Relaxed structures: amorphous Co40Fe35Nb17Ta8

A learned potential made each cell by melting and quenching, and DFT then relaxed it at 0 K.

A cell of the glass, with its volume free (Co39Fe34Nb17Ta8), relaxed in r2SCAN:
98
Lattice="10.852 0 0 0 10.852 0 0 0 10.852" pbc="T T T"
Fe 1.095 1.419 0.168
Fe 8.361 6.165 0.154
Co 8.097 2.057 0.62
Fe 10.596 8.734 0.709
Fe 3.477 1.682 0.799
Co 4.095 8.485 0.773
Nb 2.144 10.065 0.932
Fe 9.371 4.163 1.088
Co 6.24 6.968 1.119
Nb 1.596 3.756 1.324
Ta 0.15 6.299 1.318
Co 6.92 4.02 1.365
Nb 3.331 6.013 1.443
Fe 6.238 9.381 1.396
Fe 4.61 3.663 1.664
Co 8.308 10.579 1.695
Ta 6.089 1.21 2.002
Ta 10.293 1.977 2.173
Co 2.025 7.921 2.182
Nb 8.614 8.224 2.437
Fe 10.67 10.292 2.546
Co 4.146 10.627 2.545
Fe 1.845 1.078 2.607
Co 8.208 5.643 2.564
Fe 5.737 5.383 3.077
Co 3.764 2.16 3.228
Fe 8.134 3.145 3.151
Co 10.294 4.345 3.217
Co 0.116 8.127 3.32
Nb 4.585 8.271 3.289
Co 1.338 5.655 3.52
Co 3.637 4.56 3.742
Co 6.774 9.677 3.701
Fe 5.934 2.948 3.95
Nb 8.452 0.672 3.997
Co 1.837 9.635 3.991
Fe 1.5 3.118 4.057
Fe 9.768 6.428 4.127
Fe 6.936 7.118 4.069
Co 2.797 7.147 4.443
Fe 0.365 0.83 4.543
Co 2.722 0.713 4.84
Co 9.84 2.78 4.924
Nb 5.318 0.513 4.961
Ta 8.019 4.82 5.12
Fe 10.118 9.719 5.052
Co 3.763 2.776 5.522
Fe 4.781 6.556 5.488
Co 10.763 4.889 5.565
Co 5.523 4.377 5.672
Ta 0.741 7.649 5.75
Fe 6.045 8.717 5.737
Nb 8.571 7.871 5.757
Fe 7.547 2.315 5.931
Nb 2.403 4.962 5.974
Ta 3.522 9.138 6.03
Fe 7.702 10.439 6.217
Fe 9.652 0.938 6.494
Nb 1.222 2.278 6.597
Co 6.786 6.369 6.743
Fe 1.239 10.412 6.87
Co 3.54 0.739 7.033
Co 5.529 2.388 7.109
Fe 3 6.92 7.353
Nb 9.672 3.629 7.579
Fe 7.139 4.204 7.692
Co 0.311 5.93 7.654
Co 5.1 7.759 7.77
Co 3.24 3.058 7.886
Ta 9.765 9.484 7.881
Nb 5.757 10.398 7.881
Nb 4.691 5.02 8.017
Co 7.416 8.492 7.97
Co 1.267 8.175 8.105
Fe 8.815 6.359 8.187
Fe 10.836 1.126 8.543
Ta 7.893 1.586 8.527
Nb 3.284 9.34 8.993
Fe 2.391 1.033 9.126
Co 4.679 1.477 9.104
Co 1.165 3.252 9.089
Fe 6.672 6.482 9.251
Nb 1.972 5.644 9.522
Co 10.533 7.386 9.638
Co 0.843 9.884 9.626
Co 7.96 4.082 9.862
Fe 10.338 5.017 9.851
Co 4.239 6.819 9.906
Co 5.743 8.706 9.901
Fe 10.016 2.68 10.211
Fe 3.604 3.531 10.157
Fe 6.957 0.118 10.389
Nb 8.187 8.565 10.362
Co 5.993 2.619 10.503
Nb 9.697 0.157 10.618
Co 1.958 7.806 10.606
Co 5.516 5.011 10.701
Fe 4.651 10.716 10.806

A cell of the glass, with its volume free (Co41Fe36Nb17Ta8), relaxed in r2SCAN:
102
Lattice="10.967 0 0 0 10.967 0 0 0 10.967" pbc="T T T"
Fe 5.533 6.615 0.004
Co 1.617 2.216 0.071
Co 10.681 3.99 0.258
Co 1.184 6.203 0.303
Co 9.556 9.001 0.3
Co 6.126 10.798 0.344
Nb 1.146 8.651 0.359
Nb 7.595 4.768 0.516
Co 10.199 1.547 0.791
Co 3.473 9.376 0.892
Co 4.793 4.492 1.033
Fe 7.772 7.219 1.161
Fe 5.619 8.584 1.195
Co 5.136 2.16 1.297
Fe 2.112 4.251 1.286
Fe 1.943 0.315 1.433
Fe 7.795 9.86 1.748
Nb 7.448 1.58 1.783
Nb 3.132 6.706 1.951
Co 9.117 3.39 2.108
Nb 10.619 10.383 2.135
Co 3.133 2.305 2.221
Ta 10.565 5.44 2.232
Ta 0.638 2.478 2.548
Nb 4.759 10.87 2.473
Co 6.495 3.779 2.576
Co 0.773 7.555 2.554
Fe 9.401 7.922 2.668
Ta 5.985 6.296 2.782
Co 2.208 9.532 3.012
Fe 4.059 4.269 3.246
Fe 9.328 1.244 3.339
Co 4.364 8.277 3.256
Co 6.665 8.791 3.443
Fe 8.317 5.274 3.49
Co 1.664 5.443 3.764
Fe 2.702 0.753 3.897
Co 6.941 0.26 3.967
Fe 8.972 9.872 4.092
Co 7.776 2.877 4.306
Nb 5.148 2.042 4.425
Fe 0.179 8.955 4.409
Fe 2.174 7.753 4.649
Ta 10.121 3.582 4.694
Fe 8.043 7.34 4.675
Co 6.212 4.733 4.803
Nb 0.326 0.532 4.937
Nb 2.092 3.353 4.864
Nb 10.599 6.527 4.985
Nb 3.974 6.157 5.051
Nb 4.607 9.796 5.137
Co 2.236 9.932 5.616
Fe 7.241 9.484 5.658
Ta 8.541 0.906 5.851
Co 6.022 7.289 5.929
Fe 4.207 3.794 6.066
Co 3.019 1.348 6.208
Co 6.71 2.923 6.414
Nb 8.308 5.196 6.41
Co 9.663 9.206 6.381
Fe 6.016 0.525 6.6
Co 1.749 5.989 6.59
Fe 0.599 2.155 6.721
Fe 0.838 8.346 6.824
Co 0.058 4.443 6.974
Fe 5.848 5.188 7.214
Fe 9.229 2.938 7.308
Fe 7.974 7.7 7.408
Nb 3.362 8.089 7.375
Co 5.837 9.155 7.517
Co 2.319 3.511 7.642
Fe 1.179 10.747 7.555
Fe 10.284 6.649 7.784
Fe 3.861 10.724 7.762
Co 9.967 0.392 7.917
Fe 8.003 10.126 7.892
Co 3.595 5.387 8.029
Nb 4.858 2.451 8.124
Co 7.643 1.543 8.283
Fe 5.451 7.085 8.594
Co 2.327 1.467 8.699
Fe 7.361 3.821 8.67
Fe 10.301 9.086 8.926
Fe 6.044 0.067 9.021
Co 9.535 4.645 9.017
Co 1.361 7.213 8.954
Nb 10.884 2.373 9.219
Fe 1.019 4.904 9.207
Co 7.618 6.169 9.205
Co 2.296 9.66 9.303
Fe 5.432 4.658 9.635
Co 4.781 9.193 9.725
Ta 7.316 8.638 9.974
Fe 0.498 0.037 10.246
Co 3.305 7.565 10.224
Ta 8.666 0.216 10.269
Fe 6.29 2.226 10.315
Co 3.593 3.114 10.328
Fe 3.231 5.384 10.35
Ta 3.799 0.584 10.521
Co 8.656 2.779 10.478
Nb 9.916 6.702 10.474

A cell of the glass, with its volume free (Co39Fe34Nb17Ta8), relaxed in r2SCAN:
98
Lattice="10.8455 0 0 0 10.8455 0 0 0 10.8455" pbc="T T T"
Co 5.092 7.083 0.191
Co 3.046 3.598 0.627
Fe 1.757 1.411 0.716
Fe 0.453 6.918 0.785
Co 4.585 9.32 0.784
Co 2.267 9.731 0.774
Co 10.15 1.687 0.932
Ta 0.628 3.982 1.016
Co 9.24 5.533 0.988
Co 2.771 7.499 1.133
Nb 10.779 10.117 1.164
Fe 7.806 1.901 1.353
Co 3.877 0.667 1.468
Co 8.22 10.318 1.471
Fe 5.417 2.504 1.603
Fe 7.226 4.201 1.576
Nb 4.61 4.989 1.656
Fe 6.796 6.554 1.834
Nb 9.014 7.851 1.96
Co 6.314 8.883 2.213
Fe 2.138 5.575 2.394
Fe 9.54 3.59 2.642
Co 0.339 1.775 2.914
Ta 2.773 2.675 2.892
Fe 1.794 0.041 3.035
Ta 6.184 0.459 3.025
Co 10.691 5.876 3.016
Co 3.725 9.605 3
Nb 4.465 7.343 3.13
Fe 8.965 0.86 3.218
Ta 1.281 8.175 3.231
Co 8.355 5.609 3.381
Co 10.092 9.552 3.419
Co 5.004 3.066 3.836
Fe 5.96 5.276 3.841
Ta 7.478 3.012 4.011
Co 7.828 9.607 3.99
Fe 0.958 3.962 4.072
Fe 6.982 7.479 4.133
Co 3.867 0.834 4.254
Co 9.896 2.328 4.801
Ta 3.393 5.109 4.777
Fe 5.236 9.507 4.94
Nb 9.565 7.639 5.038
Co 1.529 1.678 5.082
Fe 1.091 6.236 5.136
Co 3.054 7.778 5.084
Co 2.439 9.99 5.216
Nb 9.725 4.679 5.394
Nb 10.773 10.601 5.499
Fe 5.707 1.46 5.566
Co 7.418 5.488 5.658
Nb 8.079 0.293 5.934
Fe 3.361 2.782 5.902
Fe 5.576 3.989 5.904
Nb 5.332 6.886 6.223
Fe 0.997 8.276 6.319
Co 7.355 8.579 6.287
Co 7.688 2.996 6.499
Fe 3.535 0.517 6.697
Fe 9.931 2.201 7.031
Nb 1.09 4.083 7.06
Co 2.479 6.584 7.21
Co 3.55 8.811 7.287
Fe 1.316 1.398 7.43
Co 8.398 6.481 7.388
Fe 3.782 4.663 7.521
Fe 10.779 6.374 7.527
Nb 5.769 10.295 7.45
Fe 9.475 8.618 7.582
Fe 1.543 9.969 7.75
Fe 6.372 4.839 7.923
Nb 5.186 2.325 8.014
Fe 9.966 0.073 8.148
Ta 9.011 4.292 8.334
Fe 7.779 1.594 8.414
Co 6.872 7.63 8.543
Co 7.776 9.912 8.644
Fe 4.685 6.64 8.694
Nb 2.362 2.888 9.196
Nb 0.722 8.219 9.328
Nb 3.385 0.051 9.408
Fe 10.62 2.382 9.399
Co 5.295 9.047 9.433
Fe 3.147 8.232 9.636
Co 0.072 5.18 9.733
Co 9.24 6.877 9.736
Co 0.737 0.242 9.795
Co 4.744 4.43 9.826
Nb 2.502 5.682 9.978
Co 8.853 0.68 10.227
Co 6.784 2.949 10.171
Ta 7.047 5.632 10.234
Fe 4.442 2.054 10.348
Co 9.395 9.139 10.263
Nb 6.211 0.314 10.613
Co 8.979 3.501 10.727
Fe 7.191 8.477 10.819

A cell of the glass, with its volume free (Co41Fe36Nb17Ta8), relaxed in r2SCAN:
102
Lattice="10.9725 0 0 0 10.9725 0 0 0 10.9725" pbc="T T T"
Fe 8.668 6.469 0.015
Fe 10.149 4.52 0.128
Fe 5.447 10.585 0.117
Nb 2.509 0.227 0.255
Co 0.341 2.234 0.295
Fe 2.723 2.971 0.597
Co 3.329 5.334 0.692
Fe 0.649 6.575 0.698
Co 7.827 4.278 0.894
Ta 4.689 7.565 0.918
Co 5.191 3.635 1.083
Nb 9.684 8.539 1.106
Nb 6.899 1.597 1.283
Fe 2.129 8.569 1.35
Co 9.344 0.383 1.599
Fe 7.168 6.745 1.848
Co 4.327 9.791 1.84
Fe 0.439 10.33 1.892
Fe 4.157 1.267 1.954
Nb 0.991 4.396 2.032
Ta 7.041 9.519 2.107
Nb 9.501 2.88 2.174
Fe 9.491 5.793 2.236
Co 4.979 5.778 2.484
Nb 1.318 1.773 2.66
Co 2.411 6.366 2.694
Fe 0.364 7.892 3.043
Nb 3.621 3.697 3.083
Ta 6.855 4.322 3.133
Co 2.659 10.773 3.073
Co 5.683 2.178 3.369
Fe 5.546 7.941 3.41
Co 3.219 8.462 3.444
Co 7.722 0.431 3.57
Fe 9.418 9.656 3.574
Co 8.447 7.395 3.759
Co 10.097 0.94 3.942
Fe 5.197 10.497 3.935
Co 0.126 5.838 3.963
Co 8.277 2.671 4.194
Fe 0.804 9.907 4.276
Co 10.763 3.425 4.396
Fe 3.889 6.03 4.493
Fe 9.006 5.025 4.785
Fe 3.846 1.572 4.986
Fe 1.95 4.512 4.972
Ta 6.338 6.203 5.21
Co 3.119 10.061 5.237
Co 4.904 3.844 5.319
Ta 1.934 7.388 5.32
Nb 7.212 9.283 5.322
Nb 1.205 1.329 5.426
Nb 6.506 1.46 5.471
Co 4.588 8.215 5.458
Nb 10.207 8.03 5.723
Co 7.168 3.973 6.031
Fe 9.708 10.593 5.992
Nb 9.355 2.21 6.285
Co 0.05 5.578 6.393
Co 8.307 6.72 6.482
Co 1.237 9.778 6.557
Co 5.089 10.455 6.555
Co 3.035 3.232 6.742
Co 0.617 3.295 6.802
Co 7.365 0.23 7.141
Fe 2.999 0.548 7.121
Nb 3.826 5.787 7.114
Co 5.994 7.648 7.224
Fe 9.037 4.704 7.348
Fe 8.465 8.861 7.457
Co 0.385 0.848 7.721
Co 1.303 7.455 7.729
Nb 3.457 8.768 7.69
Nb 5.128 2.304 7.782
Co 1.674 4.966 8.011
Fe 6.294 4.963 8.017
Co 7.785 2.653 8.172
Fe 10.742 9.266 8.195
Ta 9.093 0.347 8.661
Ta 6.337 9.549 8.764
Fe 7.559 6.909 8.855
Co 1.782 10.394 8.917
Co 4.216 0.094 9.046
Nb 2.251 2.287 8.95
Ta 10.435 3.086 8.95
Nb 10.476 6.453 9.036
Fe 4.958 7.017 9.27
Co 6.638 1.006 9.5
Co 8.312 4.655 9.525
Fe 4.052 4.364 9.57
Co 9.066 8.727 9.7
Fe 2.489 6.746 9.782
Fe 6.469 3.341 10.043
Fe 3.571 9.053 10.243
Co 1.375 4.523 10.267
Fe 0.904 8.688 10.309
Fe 10.767 0.018 10.514
Fe 4.582 1.911 10.487
Fe 8.758 2.202 10.594
Co 6.062 5.612 10.783
Co 6.933 8.19 10.873
Fe 8.015 10.491 10.863
